Relaxed structures from a DFT study of these cases:
- a Si dangling bond (backed by two Si and one Ge) with N in place of the Si near the interface of HfO2/SiO2 on Si0.75Ge0.25(001) strained to Si
- a Si dangling bond (backed by two Si and one Ge) near the interface of HfO2/SiO2 on Si0.75Ge0.25(001) strained to Si

They can include metastable forms and reference structures, such as a clean host or a free molecule. Learned potentials proposed many of the starting structures, and made any amorphous part.

A periodic cell (Ge22H3Hf33NO130Si99, charge +1, net moment 1 μB), relaxed in HSE06:
288
Lattice="10.8885 0 0 0 10.8885 0 1.0626 -0.3853 38.1647" pbc="T T T"
O 2.819 2.755 0.138
Si 4.026 3.846 0.236
O 8.291 8.13 0.185
Si 9.458 9.258 0.209
Si 1.571 1.736 0.332
Si 1.975 7.047 0.286
Si 4.043 9.385 0.285
Si 7.185 6.971 0.404
Si 7.472 1.787 0.493
Si 9.107 3.553 0.498
Si 0.222 8.122 1.514
Ge 2.798 0.044 1.565
Si 8.483 0.038 1.649
Si 5.65 2.756 1.631
Si 3.039 5.495 1.649
Ge 5.557 8.166 1.643
Ge 10.919 2.737 1.782
Ge 8.273 5.37 1.754
Si 4.263 1.358 2.948
Ge 1.522 4.2 2.994
Si 9.781 6.774 2.961
Si 1.485 9.508 2.982
Ge 6.982 9.602 2.972
Si 6.881 4.076 3.15
Si 4.301 6.793 3.118
Si 9.728 1.278 3.188
Si 5.568 0.018 4.398
Ge 2.893 2.719 4.375
Si 8.309 2.699 4.444
Ge 8.364 8.14 4.361
Si 2.878 8.189 4.381
Si 0.157 5.484 4.454
Si 5.612 5.458 4.527
Si 0.221 10.828 4.482
Si 1.53 6.839 5.747
Si 6.932 1.349 5.753
Si 1.543 1.352 5.816
Si 4.22 4.09 5.787
Si 9.691 4.077 5.798
Si 7.001 6.813 5.834
Si 4.239 9.527 5.796
Si 9.7 9.504 5.773
Ge 8.307 -0.018 7.145
Si 2.912 0.029 7.192
Ge 5.569 2.696 7.157
Si 11.055 2.714 7.182
Ge 2.86 5.463 7.166
Si 8.365 5.457 7.191
Ge 11.025 8.128 7.173
Si 5.613 8.162 7.191
Si 9.677 1.353 8.531
Ge 6.953 4.097 8.549
Si 4.241 1.363 8.599
Si 1.498 4.099 8.556
Si 4.274 6.77 8.562
Si 9.689 6.783 8.606
Si 6.964 9.514 8.568
Ge 1.498 9.551 8.554
Si 5.643 0.012 9.93
Si 10.943 -0.024 9.938
Si 2.904 2.802 9.915
Ge 2.898 8.139 9.947
Si 8.325 8.165 9.946
Ge 8.312 2.686 9.978
Si 5.571 5.398 9.988
Si 11.052 5.431 9.969
Si 1.47 1.41 11.083
Si 4.309 9.531 11.239
Si 9.663 4.102 11.308
Si 1.517 6.783 11.35
Si 6.965 6.777 11.252
Si 6.935 1.33 11.403
Si 9.599 9.524 11.409
Si 4.257 4.049 11.452
Ge 2.881 0.11 12.414
Ge 11.018 2.635 12.568
Ge 8.268 5.445 12.717
Ge 5.626 8.132 12.657
Si 11.049 8.166 12.698
Si 2.942 5.544 12.758
Si 8.187 -0.037 12.855
Si 5.577 2.579 12.878
Si 1.61 9.631 13.816
Ge 1.586 4.006 13.909
Si 9.688 1.293 14.06
Si 9.663 6.865 14.08
Si 4.266 0.946 14.16
Si 6.913 4.059 14.181
Si 4.246 6.969 14.196
Ge 6.648 9.548 14.368
N 4.793 10.253 14.852
Si 10.888 5.195 15.219
Si 3.458 9.057 15.161
Si 0.496 0.174 15.27
Si 2.689 2.374 15.262
Si 8.671 2.957 15.329
Si 5.812 5.757 15.472
O 1.473 1.396 15.726
Si 8.164 7.877 15.693
O 9.778 4.095 15.76
O 7.062 6.709 15.924
H 0.771 5.819 16.31
O 3.1 3.221 16.576
O 8.169 2.171 16.663
O 2.73 9.006 16.671
O 11.205 10.22 16.659
O 5.076 5.406 16.874
O 8.938 8.077 17.119
Si 1.404 9.408 17.575
O 6.486 3.561 18.004
Si 2.606 3.345 18.117
O 10.097 5.906 18.129
O 0.518 8.164 18.145
Si 7.866 2.725 18.158
O 1.089 3.956 18.198
Si 5.314 4.64 18.274
Si 9.925 7.505 18.301
O 9.237 3.487 18.607
O 2.686 1.876 18.745
O 3.833 4.19 18.78
Si 10.531 4.48 18.788
O 1.956 10.254 18.831
O 7.461 1.533 19.137
O 5.953 5.557 19.439
Si 2.067 0.738 19.69
O 9.209 7.798 19.745
O 0.568 1.258 20.045
O 6.67 10.093 20.122
Si 7.538 0.559 20.413
O 10.745 4.707 20.355
O 9.132 0.266 20.601
O 2.93 0.563 21.033
Si 6.393 5.189 20.959
Si 10.397 1.032 21.218
O 7.838 4.543 21.233
Si 9.258 7.999 21.358
Hf 6.01 8.808 21.449
O 5.289 4.165 21.59
O 6.382 6.664 21.645
O 7.081 1.22 21.802
O 3.263 5.771 21.826
O 10.385 8.972 21.8
Hf 9.734 4.469 21.976
O 4.166 8.24 22.026
O 10.041 2.42 22.052
O 7.884 8.551 22.134
O 9.348 6.578 22.19
O 2.867 3.156 22.326
O 1.573 7.716 22.32
Si 3.9 4.38 22.352
O 11.061 0.296 22.499
Si 3.035 7.202 22.528
O 5.442 10.262 22.738
Hf 3.149 1.049 22.941
O 11.296 4.813 23.299
Hf 0.725 9.252 23.307
O 2.622 9.97 23.449
Hf 7.602 6.643 23.455
Hf 6.593 0.859 23.691
O 4.905 1.946 23.734
O 1.6 1.834 23.885
O 3.857 4.612 24.005
O 6.491 5.025 23.977
Hf 10.45 1.557 24.11
O 8.873 4.876 24.081
O 8.42 1.994 24.163
O 3.375 7.223 24.2
O 5.907 7.621 24.184
Hf 1.861 3.844 24.334
Hf 4.466 9.202 24.285
O 11.479 7.838 24.827
Hf 10.442 6.041 24.881
O 8.743 7.444 24.922
O 10.66 10.626 24.895
Hf 5.062 5.933 25.139
O 6.232 10.164 25.058
O 3.725 0.348 25.231
Hf 7.516 3.621 25.168
O 11.015 3.081 25.415
O 1.392 5.494 25.61
O 6.588 1.69 25.689
Hf 4.552 2.202 25.869
O 2.727 3.019 26.051
O 5.603 4.023 26.082
Hf 2.175 7.324 26.169
O 3.726 8.784 26.184
O 6.71 6.282 26.483
O 3.773 6.034 26.663
O 8.626 9.77 26.672
O 9.795 6 26.753
Hf 6.845 -0.241 26.915
Hf 8.316 7.585 26.926
Hf 10.543 10.435 26.946
O 1.471 0.782 27.02
O 1.298 9.129 27.032
O 7.999 3.761 27.066
Hf 3.035 10.48 27.067
O 9.942 1.463 27.2
Hf 0.947 2.718 27.311
O 4.705 0.908 27.51
O 6.524 8.827 27.722
Hf 6.521 4.925 28.045
O 1.952 6.901 28.223
O 9.991 7.933 28.17
O 7.273 1.142 28.343
O 10.397 3.919 28.36
Hf 8.883 2.504 28.535
O 2.25 3.784 28.479
O 4.917 3.682 28.614
Hf 3.389 5.468 28.642
O 8.037 6.177 28.696
Hf 9.966 5.863 28.894
O 5.226 6.398 29.003
O 2.782 9.717 29.032
O 10.631 10.328 29.026
Hf 0.844 8.513 29.13
Hf 5.603 1.886 29.351
O 0.925 1.869 29.521
Hf 5.779 8.333 29.544
O 7.301 3.465 29.564
O 5.412 10.481 29.803
O 3.74 1.51 30.06
O 11.069 6.941 30.271
O 9.269 1.87 30.427
Hf 2.362 2.968 30.357
O 2.904 5.106 30.531
O 7.386 8.209 30.535
Hf 10.896 0.485 30.736
Hf 3.621 10.366 30.676
O 9.543 4.643 30.917
O 0.908 9.358 31.041
O 4.426 8.482 31.059
O 5.86 2.492 31.405
Hf 7.932 3.235 31.549
O 1.953 0.844 31.76
O 1.07 3.688 31.82
Si 10.588 4.492 32.126
Si 7.717 8.407 32.098
O 3.514 3.386 32.221
O 7.079 4.916 32.247
Hf 11.162 7.862 32.288
O 9.886 0.092 32.435
O 2.401 7.214 32.419
O 9.175 7.847 32.367
O 7.468 9.951 32.478
Hf 2.52 5.187 32.6
Si 4.833 2.598 32.668
O 7.823 1.708 32.801
O 11.244 5.809 32.773
O 6.514 7.587 32.917
O 3.224 9.839 32.863
Si 8.417 0.244 33.077
Si 2.749 0.471 33.145
O 4.254 1.123 33.053
O 4.736 5.95 33.099
Hf 4.062 7.952 33.112
O 9.786 3.579 33.24
Si 6.382 5.938 33.244
O 5.423 3.309 34.016
O 11.191 8.699 34.099
O 1.922 0.777 34.463
O 2.439 5.19 34.571
O 8.268 0.054 34.704
O 7.185 5.836 34.664
Si 9.985 3.419 34.89
O 3.427 7.599 34.981
O 11.508 2.874 35.253
O 8.804 2.483 35.44
O 9.626 4.889 35.449
O 9.266 7.443 35.426
O 3.484 2.514 35.517
Si 5.106 2.774 35.531
Si 10.761 8.116 35.523
Si 1.951 1.943 35.59
Si 8.485 6.042 35.617
Si 2.447 6.438 35.585
Si 7.806 1.226 35.705
O 6.197 1.556 35.666
O 11.836 6.973 35.902
O 5.429 3.75 36.808
O 10.797 9.181 36.791
O 1.85 1.242 37.054
O 2.845 5.852 37.062
O 7.859 5.971 37.12
O 8.098 0.757 37.221
H 5.756 9.577 37.248
H 10.679 3.615 37.357
O 3.984 7.91 38.002
